Relaxed surfaces of Ta6S (P-1)

Miller indices refer to the conventional cell with roughly a = 5.2 Å, b = 7.5 Å, c = 7.5 Å, alpha = 113.8°, beta = 98.4°, gamma = 109.2°. A slab's termination, or an adsorbate's site, needn't be the most stable one. Unless it was free, the lattice is the bulk crystal's, which may come from another functional.

A (1-12) slab (16 S and 96 Ta atoms), relaxed in r2SCAN:
112
Lattice="11.5166 0 0 -0.1042 15.3173 0 0 0 25.9946" pbc="T T F"
Ta 9.674 14.676 7.56
Ta 5.566 11.42 7.736
Ta 5.715 3.779 7.766
Ta 7.211 0.745 8.128
Ta 6.964 8.479 8.157
Ta 4.918 6.64 8.316
Ta 4.796 14.289 8.28
S 0.732 11.296 8.499
S 2.708 0.269 8.564
Ta 10.253 1.838 8.611
S 0.701 3.619 8.579
S 2.68 7.921 8.557
Ta 7.466 13.354 8.645
Ta 7.572 5.676 8.692
Ta 10.471 9.653 8.773
Ta 3.138 4.307 8.863
Ta 3.099 11.977 8.853
Ta 9.996 12.534 9.332
Ta 0.318 7.296 9.542
Ta 0.242 14.943 9.49
Ta 4.612 1.883 9.563
Ta 4.572 9.515 9.579
Ta 7.665 2.837 9.734
Ta 9.981 4.583 9.7
Ta 7.679 10.527 9.69
Ta 8.952 7.654 10.015
Ta 8.888 15.292 10.155
Ta 1.727 1.911 10.286
Ta 5.54 4.74 10.291
Ta 1.675 9.531 10.304
Ta 5.503 12.399 10.266
Ta 3.219 6.629 10.684
Ta 3.136 14.269 10.673
Ta 6.079 15.229 10.824
Ta 0.954 4.782 10.933
Ta 6.163 7.561 10.864
Ta 0.878 12.376 10.915
S 10.441 6.242 11.376
Ta 10.361 10.006 11.44
S 10.388 13.773 11.422
Ta 10.379 2.343 11.459
Ta 3.457 3.786 11.647
Ta 3.419 11.442 11.64
Ta 8.031 12.764 11.615
Ta 8.024 5.122 11.683
S 7.948 1.492 11.816
S 7.923 9.139 11.764
Ta 5.899 10.425 12.22
Ta 5.919 2.749 12.278
Ta 0.699 0.003 12.391
Ta 0.68 7.678 12.396
Ta 3.681 0.944 12.512
Ta 3.662 8.584 12.596
Ta 5.163 5.781 12.905
Ta 5.122 13.449 12.866
Ta 1.424 2.823 12.989
Ta 1.399 10.477 13.005
Ta 9.176 7.52 13.09
Ta 9.113 15.169 13.129
Ta 10.677 4.716 13.398
Ta 10.659 12.356 13.483
Ta 2.143 5.622 13.598
Ta 2.124 13.297 13.604
Ta 8.421 10.551 13.717
Ta 8.441 2.875 13.775
S 6.417 4.161 14.231
S 6.392 11.808 14.179
Ta 6.315 8.178 14.311
Ta 10.882 9.514 14.347
Ta 6.309 0.536 14.38
Ta 10.921 1.858 14.355
Ta 3.961 10.958 14.536
Ta 3.978 3.294 14.555
S 3.898 7.058 14.618
S 3.848 14.845 14.572
Ta 1.945 0.925 15.079
Ta 8.177 5.739 15.13
Ta 1.869 8.518 15.061
Ta 8.157 13.388 15.17
Ta 11.12 6.671 15.311
Ta 11.099 14.348 15.322
Ta 8.837 0.902 15.729
Ta 1.148 3.77 15.691
Ta 8.8 8.56 15.703
Ta 1.096 11.389 15.708
Ta 5.347 13.326 15.839
Ta 5.388 5.647 15.98
Ta 6.66 2.773 16.304
Ta 4.359 8.718 16.295
Ta 6.674 10.463 16.261
Ta 9.767 3.785 16.415
Ta 9.728 11.417 16.431
Ta 2.505 6.004 16.453
Ta 2.477 13.674 16.505
Ta 4.344 0.767 16.663
Ta 11.241 1.323 17.141
Ta 11.201 8.993 17.131
Ta 3.868 3.647 17.222
Ta 6.768 7.625 17.303
Ta 6.77 15.263 17.35
S 0.143 5.379 17.438
S 2.122 9.681 17.416
Ta 4.087 11.463 17.384
S 0.115 13.031 17.431
S 2.091 2.004 17.496
Ta 9.422 6.66 17.679
Ta 9.439 14.328 17.714
Ta 7.375 4.821 17.838
Ta 7.129 12.556 17.867
Ta 8.624 9.521 18.228
Ta 8.773 1.881 18.258
Ta 4.562 13.941 18.434

A (111) slab (10 S and 60 Ta atoms), relaxed in r2SCAN with the first 19 atoms held:
70
Lattice="9.7985 0 0 -2.3586 10.2345 0 0 0 27.9166" pbc="T T F"
Ta 2.855 0.366 11.705
Ta 3.478 7.286 12.329
Ta 6.672 4.023 12.739
Ta 0.068 0.761 13.148
Ta 0.691 7.68 13.772
S 1.757 2.404 13.857
Ta 4.233 2.686 13.907
Ta 2.155 4.899 13.918
Ta 2.75 9.85 13.878
Ta 7.199 1.364 14.038
Ta 4.974 5.607 13.958
Ta 7.794 6.315 13.998
Ta 5.716 8.529 14.009
Ta -0.541 3.534 14.145
S -1.607 8.81 14.06
Ta 2.441 0.219 14.769
Ta 3.276 7.191 15.178
Ta 6.47 3.929 15.588
Ta 9.452 0.614 16.211
Ta 0.316 1.126 7.695
Ta 1.553 7.71 7.991
S 5.219 2.398 8.843
S 6.182 6.456 8.758
Ta 7.608 1.294 9.034
Ta 6.664 8.941 9.006
Ta -0.315 9.517 8.952
Ta 2.431 10.137 9.144
Ta 2.578 2.191 9.222
Ta -0.209 3.509 9.169
Ta -1.077 6.687 9.161
Ta 1.868 5.422 9.489
Ta 3.867 7.574 9.502
Ta 6.777 4.2 9.809
Ta 0.335 0.848 10.38
Ta 1.055 7.887 10.745
Ta 5.517 1.772 11.36
Ta 4.071 4.511 11.422
Ta 6.161 6.665 11.356
S 2.848 9.484 11.378
Ta 8.35 2.469 11.526
Ta 5.322 9.777 11.455
Ta 1.398 3.188 11.588
Ta -0.782 5.38 11.557
Ta -1.609 8.476 11.579
S 1.616 5.768 11.832
S 8.291 5.452 16.159
Ta 0.914 5.839 16.329
Ta -1.253 8.033 16.323
Ta 1.682 2.779 16.35
Ta 1.601 8.763 16.395
Ta 4.636 1.463 16.459
S 7.131 1.729 16.514
Ta 3.784 4.558 16.535
Ta 5.917 6.673 16.512
Ta 4.442 9.429 16.566
Ta 8.834 3.364 17.364
Ta 2.169 0.165 17.522
Ta 3.151 7.036 18.092
Ta 5.989 3.335 18.283
Ta 8.169 5.879 18.503
Ta 7.57 0.919 18.72
Ta 1.322 4.628 18.7
Ta 0.348 7.746 18.734
Ta 7.358 9.082 18.671
Ta 3.232 2.349 18.887
Ta 2.341 10.011 18.857
Ta 0.465 1.751 19.007
S 3.858 4.785 19.123
S 4.712 8.741 19.1
Ta -0.197 10.156 20.214

A (101) slab (8 S and 48 Ta atoms), relaxed in r2SCAN with the first 21 atoms held:
56
Lattice="7.5471 0 0 -1.3472 9.7054 0 0 0 28.0919" pbc="T T F"
S 3.128 5.637 11.68
Ta 5.374 6.639 11.829
Ta 2.54 8.055 11.82
Ta 2.479 3.227 12.321
Ta 0.757 5.709 12.552
Ta -0.28 8.412 12.821
Ta 0.029 1.409 13.09
Ta 5.854 3.891 13.321
Ta 2.959 0.479 13.813
Ta 4.446 8.769 13.822
S 5.206 1.481 13.962
Ta 3.574 5.654 14.13
Ta 6.411 6.579 14.491
Ta 1.702 7.504 14.852
S 1.417 1.971 15.02
Ta 3.664 2.973 15.168
Ta 0.83 4.388 15.159
Ta -0.579 9.266 15.66
Ta 6.594 2.043 15.892
Ta 5.556 4.746 16.161
Ta 4.518 7.448 16.43
Ta 0.688 3.111 7.783
Ta 3.837 4.44 7.89
S 4.633 9.26 8.164
Ta 6.533 4.963 8.383
Ta 0.75 0.471 8.593
Ta 5.595 2.025 8.666
Ta 4.494 6.886 9.124
Ta 2.412 9.32 9.259
Ta 2.807 2.397 9.36
Ta 1.787 5.119 9.692
Ta 0.053 7.559 10.047
Ta -0.005 2.699 10.545
Ta 4.677 4.12 10.511
S -0.625 5.105 10.735
Ta 5.283 9.342 10.738
Ta 1.928 0.558 11.132
Ta 4.716 1.427 11.508
Ta 4.125 0.198 16.702
Ta 2.728 5.064 17.122
Ta -0.189 6.577 17.185
S 2.076 7.516 17.3
Ta 1.875 1.986 17.457
Ta 4.681 2.817 17.799
Ta -0.039 3.887 18.234
Ta 6.666 0.792 18.485
Ta 0.587 9.054 18.576
S 5.859 7.925 18.751
Ta 4.981 5.488 18.87
Ta 3.489 8.227 19.116
Ta 1.543 6.173 19.448
Ta 3.765 1.024 19.702
Ta 2.888 3.707 19.737
Ta 1.051 1.699 20.148
Ta 5.81 3.044 20.288
S 0.6 4.15 20.753

A (1-20) slab (8 S and 48 Ta atoms), relaxed in r2SCAN with the first 21 atoms held:
56
Lattice="7.5484 0 0 -2.9662 9.7164 0 0 0 28.2041" pbc="T T F"
Ta 1.186 1.866 11.76
Ta 4.451 8.365 12.045
S 6.5 0.942 12.364
Ta 3.439 3.751 12.453
S 0.377 6.56 12.543
Ta -0.539 8.853 12.862
Ta 5.692 5.635 13.146
Ta 2.729 6.401 13.251
Ta 5.759 2.783 13.787
Ta 3.058 1.762 14.121
Ta 2.152 9.326 14.083
Ta 0.997 3.915 14.159
Ta 0.356 0.741 14.455
Ta 0.42 6.839 14.991
Ta 5.006 7.606 15.096
Ta 3.688 4.388 15.381
S 2.772 6.681 15.699
Ta -0.29 9.49 15.789
S -0.385 2.583 15.879
Ta -1.302 4.876 16.197
Ta 4.929 1.658 16.482
Ta 7.318 0.624 7.542
S 2.134 1.568 7.773
S -0.231 5.548 7.759
Ta 4.929 2.028 8.235
Ta 5.015 4.85 8.42
Ta 1.643 9.097 8.572
Ta 1.994 5.875 8.758
Ta 0.165 3.25 8.851
Ta 4.236 7.848 8.989
Ta 2.937 3.185 9.658
Ta 1.915 0.014 9.769
Ta 6.587 0.676 9.988
Ta -0.854 6.564 10.145
Ta 5.778 3.565 10.808
Ta 3.91 5.8 10.753
Ta 1.793 7.917 10.925
Ta 1.13 4.741 11.172
Ta 4.071 1.093 11.421
Ta 1.987 2.407 16.792
Ta 2.061 8.496 17.104
Ta 1.373 5.329 17.3
Ta -0.744 7.457 17.474
Ta -2.702 9.666 17.481
Ta 4.122 6.436 17.867
Ta -0.425 2.983 18.28
Ta 4.271 3.595 18.367
Ta 3.114 0.377 18.563
Ta -1 5.439 19.289
Ta 5.631 0.931 19.436
S 3.401 8.292 19.398
Ta 1.117 7.352 19.466
Ta 1.79 4.16 19.581
Ta -1.758 8.324 19.819
Ta 1.014 1.43 19.893
S 3.517 2.188 20.359

A (20-1) slab (10 S and 60 Ta atoms), relaxed in r2SCAN:
70
Lattice="7.5471 0 0 -0.2802 13.0826 0 0 0 27.1541" pbc="T T F"
S 2.913 10.372 7.513
Ta 3.661 4.326 7.865
Ta 4.929 9.009 8.14
Ta 5.658 6.166 8.443
Ta 0.604 10.629 8.437
Ta 1.835 0.57 8.515
Ta 2.935 6.874 8.469
Ta 6.481 12.865 8.541
Ta 4.694 1.906 9.238
Ta 0.966 4.917 9.223
Ta -0.1 7.851 9.243
Ta 3.573 12.111 9.231
S 6.121 3.92 9.32
S 2.357 2.823 9.427
Ta 2.59 9.382 9.915
Ta 5.857 10.527 10.124
Ta 0.105 2.12 10.219
Ta 3.851 4.723 10.495
Ta 4.758 7.639 10.729
Ta 0.843 12.204 10.796
Ta 1.952 6.773 11.045
Ta 5.871 0.176 11.053
Ta 2.985 1.208 11.438
Ta 6.646 5.729 11.447
Ta 0.048 8.802 11.813
Ta 3.658 11.389 11.964
Ta 5.525 2.879 12.136
Ta 1.312 4.115 12.267
S 5.209 9.505 12.351
S 1.439 10.615 12.652
Ta 2.965 8.712 12.936
Ta 0.264 1.145 13.023
Ta 3.898 5.87 13.122
Ta 6.603 11.359 13.091
Ta 4.981 0.301 13.577
Ta 1.067 6.842 13.577
Ta 5.783 7.814 14.032
Ta 3.078 2.326 14.063
Ta 1.87 12.54 14.131
Ta 6.716 4.973 14.219
S 0.695 3.07 14.502
S 4.472 4.18 14.803
Ta 0.822 9.57 14.887
Ta 4.156 10.806 15.018
Ta 6.023 2.296 15.19
Ta 2.086 4.882 15.341
Ta 3.035 7.955 15.707
Ta 6.696 12.477 15.716
Ta 4.09 0.426 16.101
Ta 0.182 6.911 16.109
Ta 1.291 1.48 16.358
Ta 4.923 6.045 16.425
Ta 5.83 8.961 16.659
Ta 2.029 11.565 16.935
Ta 3.824 3.157 17.03
Ta 7.091 4.303 17.239
S -0.223 10.862 17.727
S 3.56 9.765 17.834
Ta 6.108 1.573 17.923
Ta 2.234 5.833 17.911
Ta 1.168 8.767 17.932
Ta 4.987 11.778 17.916
Ta 0.579 0.031 18.639
Ta 3.201 0.82 18.613
Ta 1.53 3.055 18.717
Ta 6.746 6.811 18.685
Ta 4.023 7.518 18.711
Ta 4.753 4.676 19.014
Ta 6.02 9.359 19.289
S 6.768 3.313 19.641

A (01-2) slab (6 S and 36 Ta atoms), relaxed in r2SCAN:
42
Lattice="5.2464 0 0 0.7729 12.5004 0 0 0 27.4476" pbc="T T F"
Ta 2.243 6.471 7.696
Ta 4.744 5.07 8.006
Ta 4.719 7.829 8.135
Ta 2.292 4.016 9.212
S 0.979 1.943 9.386
Ta 2.254 8.825 9.481
Ta 0.9 6.366 10.147
Ta 3.509 6.326 10.223
S 1.006 10.932 10.195
Ta 4.833 3.714 10.548
Ta 4.775 8.841 10.774
Ta 4.974 0.688 11.143
Ta 3.151 11.436 11.5
Ta 2.378 1.965 11.559
Ta 2.233 4.697 12.201
Ta 2.26 7.97 12.206
Ta 4.939 6.139 12.618
Ta 0.657 10.555 12.773
Ta 5.045 2.918 13.161
S 4.57 8.492 13.206
Ta 1.097 0.337 13.724
Ta 3.72 0.337 13.724
S 3.642 4.683 14.242
Ta 3.168 10.257 14.287
Ta 2.309 2.62 14.674
Ta 3.274 7.036 14.829
Ta 0.706 5.205 15.242
Ta 0.733 8.478 15.247
Ta 5.061 1.739 15.947
Ta 5.835 11.21 15.889
Ta 3.238 12.487 16.304
Ta 3.438 4.334 16.674
Ta 3.379 9.461 16.899
Ta 4.703 6.849 17.225
S 1.961 2.242 17.253
Ta 2.066 6.809 17.3
Ta 0.712 4.35 17.967
S 1.987 11.232 18.061
Ta 0.675 9.159 18.236
Ta 3.494 5.346 19.313
Ta 3.468 8.105 19.442
Ta 0.724 6.704 19.752
